Relaxed structures: F-43m ZnTe(110) on R3m GeTe(11-20)

1 cell of ZnTe(110) on 1 of GeTe(11-20), with [1-10] along [1-10-1]; the film is strained by +2.0% and −2.9% in the plane and +0.6% along its normal. The learned potential PET-MAD placed the film on the substrate, for up to three pairs of terminations. DFT then relaxed up to 6 Å on each side of the interface, with the rest of the substrate held and the rest of the film rigid, and the same atoms of each slab alone.

The strained slab of F-43m ZnTe(110) alone (9 Te and 9 Zn atoms), relaxed in r2SCAN+rVV10:
18
Lattice="4.3195 0 0 0.281 6.0019 0 0 0 30.72" pbc="T T F"
Te 1.723 5.567 6.516
Zn 3.878 4.365 7.246
Zn 1.552 0.875 8.793
Te 3.736 2.393 8.905
Te 1.717 5.416 11.016
Zn 3.856 3.906 11.06
Zn 1.554 0.892 13.195
Te 3.737 2.397 13.195
Zn 3.854 3.893 15.36
Te 1.718 5.399 15.36
Zn 1.554 0.892 17.526
Te 3.737 2.397 17.526
Zn 3.856 3.904 19.66
Te 1.718 5.414 19.704
Te 3.735 2.39 21.814
Zn 1.551 0.873 21.927
Zn 3.876 4.36 23.474
Te 1.721 5.563 24.204
